Relaxed surfaces of TlTaF8 (P-1)

Miller indices refer to the conventional cell with roughly a = 6.8 Å, b = 6.8 Å, c = 6.9 Å, alpha = 66.6°, beta = 73.7°, gamma = 85.8°. A slab's termination, or an adsorbate's site, needn't be the most stable one. Unless it was free, the lattice is the bulk crystal's, which may come from another functional.

A (100) slab (32 F, 4 Ta and 4 Tl atoms), relaxed in r2SCAN+rVV10:
40
Lattice="6.8411 0 0 2.7264 6.294 0 0 0 28.1629" pbc="T T F"
F 1.245 0.897 7.511
F 3.168 2.826 7.522
Ta 2.188 1.875 8.763
F 3.605 0.569 8.939
F 7.599 3.154 8.898
F 8.948 5.411 9.549
F 5.15 4.494 9.636
F 1.347 0.822 10.194
F 2.98 2.91 10.211
Tl 7.063 5.06 10.413
F 4.989 0.908 11.215
Tl 3.649 5.029 11.158
F 6.689 2.971 11.439
F 8.604 4.723 12.04
F 5.571 5.549 11.956
F 4.275 3.115 12.43
F 0.372 0.696 12.68
Ta 5.73 1.88 12.741
F 4.727 0.774 13.852
F 2.037 2.676 14.026
F 6.295 2.955 14.137
F 3.604 4.857 14.311
Ta 2.602 3.751 15.421
F 7.96 4.935 15.483
F 4.056 2.516 15.732
F 6.569 0.908 16.122
F 2.761 0.082 16.207
F 1.643 2.66 16.724
F 3.342 4.723 16.948
Tl 4.683 0.602 17.005
Tl 1.268 0.572 17.75
F 5.352 2.721 17.952
F 6.984 4.809 17.969
F 3.182 1.137 18.527
F 6.224 0.22 18.614
F 4.726 5.062 19.223
F 7.574 2.477 19.264
Ta 6.143 3.756 19.4
F 5.164 2.805 20.641
F 7.086 4.734 20.652

A (100) slab (48 F, 6 Ta and 6 Tl atoms), relaxed in r2SCAN+rVV10 with the first 24 atoms held:
60
Lattice="6.8411 0 0 2.7264 6.294 0 0 0 34.7009" pbc="T T F"
F 4.732 0.78 13.872
F 2.037 2.677 13.988
F 6.295 2.954 14.175
F 3.599 4.851 14.291
Ta 2.574 3.756 15.395
F 7.922 4.92 15.435
F 4.032 2.521 15.72
F 6.629 0.841 16.068
F 2.815 0.024 16.226
F 1.62 2.635 16.68
F 3.273 4.727 16.928
Tl 4.753 0.645 16.956
Tl 1.349 0.569 17.745
F 5.556 2.781 17.773
F 7.208 4.873 18.021
F 3.287 1.19 18.475
F 6.314 0.373 18.633
F 4.796 4.987 18.981
F 7.748 2.588 19.266
Ta 6.254 3.752 19.306
F 5.229 2.657 20.41
F 2.533 4.554 20.526
F 6.792 4.831 20.713
F 1.37 0.434 20.829
F 1.251 0.902 7.525
F 3.169 2.834 7.554
Ta 2.182 1.881 8.787
F 7.591 3.155 8.917
F 3.601 0.573 8.969
F 8.946 5.407 9.565
F 5.15 4.487 9.664
F 1.336 0.821 10.209
F 2.967 2.91 10.242
Tl 7.064 5.071 10.434
F 5.007 0.918 11.236
Tl 3.65 5.03 11.181
F 6.709 2.983 11.474
F 5.574 5.566 11.972
F 8.605 4.742 12.063
F 4.293 3.121 12.442
F 0.384 0.702 12.704
Ta 5.745 1.886 12.765
Ta 3.084 5.622 21.936
F 5.718 0.512 21.997
F 4.536 4.387 22.259
F 7.064 2.767 22.638
F 3.254 1.942 22.729
F 2.119 4.525 23.227
F 1.095 0.297 23.465
Tl 5.178 2.478 23.52
Tl 1.765 2.437 24.267
F 4.766 0.393 24.492
F 5.861 4.598 24.459
F 3.679 3.021 25.037
F 6.723 2.101 25.136
F 2.501 0.641 25.732
F 8.079 4.353 25.784
Ta 6.646 5.627 25.914
F 5.659 4.674 27.147
F 4.851 0.312 27.176
